Relaxed surfaces of Zn2GeSiAs4 (I-4)

Miller indices refer to the conventional cell with roughly a = 5.7 Å, c = 11.2 Å. A slab's termination, or an adsorbate's site, needn't be the most stable one. Unless it was free, the lattice is the bulk crystal's, which may come from another functional.

A (110) slab (12 As, 3 Ge, 3 Si and 6 Zn atoms), relaxed in r2SCAN with the first 8 atoms held:
24
Lattice="6.8182 0 0 -2.1536 6.4691 0 0 0 23.9651" pbc="T T F"
Si 3.409 0 10.962
As 3.446 2.368 10.958
Zn -1.077 3.235 10.962
As -0.979 5.686 10.966
As 2.357 5.68 12.904
Ge 0 0 12.956
As 0.019 2.439 13.007
Zn 2.332 3.235 12.956
As -1.176 5.666 6.609
As 3.405 2.601 6.876
Zn 3.044 0.191 7.398
Si 5.468 3.578 7.446
Zn -2.09 6.357 8.846
As 0.015 2.379 8.893
Ge 2.303 3.237 8.958
As 2.371 5.673 9.039
As -1.028 5.595 14.935
As 3.51 2.385 14.975
Si 5.731 3.226 14.966
Zn 1.311 6.365 15.057
Zn 6.441 0.176 16.51
Ge 2.086 3.584 16.491
As -0.076 2.587 16.992
As 2.21 5.746 17.325

A (100) slab (16 As, 4 Ge, 4 Si and 8 Zn atoms), relaxed in r2SCAN:
32
Lattice="5.6395 0 0 0 11.0609 0 0 0 25.152" pbc="T T F"
As 1.115 8.918 6.9
As 4.878 7.192 7.016
Ge 0.461 5.411 8.398
Si 2.894 8.135 8.384
Zn 0.35 10.561 8.5
Zn 2.211 3.586 8.715
As 1.3 1.461 9.675
As 4.339 4.253 9.724
As 4.091 9.713 9.693
As 1.594 6.914 9.924
Ge 2.766 0.084 11.139
Si 5.54 2.774 11.121
Zn 0.018 8.354 11.097
Zn 2.938 5.501 11.296
As 4.179 1.467 12.517
As 1.355 4.115 12.537
As 4.28 6.998 12.635
As 1.464 9.646 12.615
Zn 5.522 11.031 13.856
Ge 0.054 5.614 14.013
Si 2.919 8.305 14.031
Zn 2.801 2.824 14.054
As 1.225 1.384 15.227
As 4.12 9.784 15.428
As 4.368 4.183 15.459
As 1.52 6.991 15.477
Zn 0.608 9.117 16.437
Zn 2.469 5.031 16.652
Si 5.565 2.604 16.768
Ge 2.359 10.942 16.754
As 3.581 1.661 18.136
As 1.705 3.388 18.252

A (102) slab (24 As, 6 Ge, 6 Si and 12 Zn atoms), relaxed in r2SCAN with the first 16 atoms held:
48
Lattice="5.6395 0 0 0 15.7975 0 0 0 23.9029" pbc="T T F"
As 1.37 15.686 10.919
Zn 2.82 1.859 10.962
As 1.443 3.882 10.955
Si 2.82 5.808 10.962
As 1.449 7.739 10.966
Ge 2.82 9.758 10.962
As 1.376 11.724 11.01
Zn 2.82 13.707 10.962
Zn 0 3.795 12.937
As 4.19 5.774 12.893
Zn 0 7.745 12.937
As 4.263 9.767 12.929
Si 0 11.694 12.937
As 4.269 13.625 12.94
Ge 0 15.643 12.937
As 4.196 1.812 12.984
As 1.122 3.918 6.743
As 1.265 7.991 6.697
As 1.402 11.741 6.801
As 1.216 15.673 6.954
Zn 2.419 2.001 7.422
Zn 2.346 5.894 7.403
Si 2.402 9.75 7.493
Ge 2.494 13.735 7.557
Ge 0.064 3.88 8.893
Zn 0.077 7.771 8.905
Zn 0.031 11.73 8.937
As 4.272 1.879 8.981
As 4.201 5.835 9.013
As 4.217 9.765 8.954
As 4.342 13.772 9.027
Si 5.639 15.77 8.98
As 1.445 3.677 14.918
Ge 2.813 5.67 14.919
As 1.46 7.717 14.92
Zn 2.836 9.735 14.946
As 1.39 11.706 14.855
As 1.454 15.658 14.937
Si 2.885 1.776 15.003
Zn 2.918 13.682 15.014
Si 5.297 7.697 16.318
Ge 5.213 11.685 16.44
Zn 5.238 3.657 16.475
Zn 5.178 15.575 16.48
As 4.128 5.821 16.99
As 3.901 1.747 17.08
As 4.198 9.589 17.088
As 4.065 13.524 17.248

A (211) slab (20 As, 5 Ge, 5 Si and 10 Zn atoms), relaxed in r2SCAN with the first 14 atoms held:
40
Lattice="6.8182 0 0 -0.1787 10.4911 0 0 0 25.9139" pbc="T T F"
As 2.173 2.231 10.913
Si 3.23 8.218 11.273
As 0.996 8.944 11.567
Ge 2.154 4.468 11.888
As 6.664 5.178 12.235
Zn 1.077 0.718 12.503
As 5.6 1.518 12.836
Zn 6.64 7.46 13.117
As 4.327 8.215 13.372
Si 5.563 3.71 13.732
As 3.328 4.436 14.026
Ge 4.307 10.451 14.347
As 2.178 0.67 14.694
Zn 3.23 6.702 14.962
Ge 4.605 3.854 7.058
As 2.163 3.678 7.191
As 0.85 0.166 7.714
As 6.483 6.826 8.131
Zn 2.82 10.031 8.32
Zn 1.739 5.727 8.483
Si 1.08 2.321 8.786
As 5.635 2.961 9.089
Ge -0.067 8.885 9.324
Zn 5.687 5.327 9.92
As 4.481 9.692 9.916
As 3.312 6.028 10.367
Zn 4.485 1.556 10.658
As 0.958 7.533 15.166
Zn 2.272 2.927 15.672
As 6.74 3.706 15.836
Si 0.911 9.602 16.256
As 5.643 0.027 16.543
Ge -0.037 5.99 16.693
Zn 5.112 2.437 17.072
As 4.536 6.733 17.119
Zn 3.917 9.008 17.6
Si 3.069 5.238 17.991
As 3.015 2.981 18.113
As 1.686 9.022 18.475
As 1.234 6.526 18.762

A (121) slab (20 As, 5 Ge, 5 Si and 10 Zn atoms), relaxed in r2SCAN with the first 14 atoms held:
40
Lattice="6.8182 0 0 0.1787 10.4911 0 0 0 25.9216" pbc="T T F"
Zn 3.409 0.758 10.96
As 4.645 5.224 11.225
Zn 2.332 4.508 11.575
As 3.49 8.98 11.888
Si 1.255 8.257 12.19
As 2.308 2.265 12.552
Ge 6.818 1.516 12.804
As 1.218 6.069 13.093
Zn 5.741 5.265 13.419
As 6.978 9.731 13.684
Zn 4.665 9.015 14.034
As 5.644 2.997 14.347
Si 3.409 2.274 14.648
As 4.64 6.772 15.011
As 5.39 0.762 7.115
Ge 2.209 2.936 7.528
As 4.775 3.175 7.552
As 3.792 7.646 8.041
Si 3.847 10.028 8.033
As 2.059 0.862 8.896
Zn 1.628 6.788 8.899
Zn 6.626 0.05 9.152
As 1.248 4.441 9.37
Si 5.789 3.751 9.678
As 6.944 8.298 10.101
Ge 4.659 7.47 10.325
As 5.675 1.639 10.723
Ge 2.344 6.015 15.212
As 3.327 0.1 15.621
Zn 1.122 9.903 15.925
As 2.172 3.715 16.095
Zn 6.605 2.996 16.628
As 1.064 7.505 16.671
Si 5.716 6.636 17.166
Ge 5.143 10.31 17.375
Zn 3.946 4.081 17.569
As 0.14 0.871 17.807
Zn 2.788 7.782 18.195
As 5.981 4.678 18.418
As 4.989 8.3 18.758

A (101) slab (24 As, 6 Ge, 6 Si and 12 Zn atoms), relaxed in r2SCAN with the first 24 atoms held:
48
Lattice="6.8182 0 0 -2.1536 10.2693 0 0 0 29.6832" pbc="T T F"
Zn 4.486 1.059 11.409
Zn 0 6.194 11.409
As 3.372 3.157 11.994
As -1.114 8.292 11.994
Zn 1.077 2.608 12.665
Zn 3.409 7.743 12.665
As -0.024 4.693 13.341
As 2.308 9.828 13.341
Ge 4.486 4.156 13.921
Ge 0 9.291 13.921
As 0.979 1.06 14.566
As 3.311 6.195 14.566
Si 5.563 0.57 15.177
Si 1.077 5.705 15.177
As 4.467 2.58 15.783
As -0.019 7.714 15.783
Zn 2.154 2.119 16.433
Zn 4.486 7.253 16.433
As 1.039 4.217 17.018
As 3.372 9.351 17.018
Zn 5.563 3.667 17.689
Zn 1.077 8.802 17.689
As 2.129 0.618 18.365
As 4.462 5.753 18.365
As 6.086 1.363 7.248
Zn 3.869 1.861 8.079
As 4.505 9.349 8.149
As 2.39 3.762 8.195
Ge 0.136 2.99 8.945
As -1.056 5.149 9.343
Ge 2.56 8.495 9.343
As 3.191 0.017 9.532
Si 3.592 4.58 10.067
Si -1.165 9.856 10.232
As 2.375 6.576 10.734
As -0.024 1.565 10.886
Ge 6.645 0.056 18.983
Ge 2.203 5.178 18.982
As 5.397 2.132 19.648
As 0.961 7.21 19.561
Si 3.117 1.683 20.266
Si -1.147 6.352 20.289
Zn -0.259 3.981 20.806
As 4.461 8.468 20.828
As 2.2 3.794 20.981
Zn 2.028 8.719 21.128
Zn -0.716 9.715 21.912
As 3.459 0.465 22.292
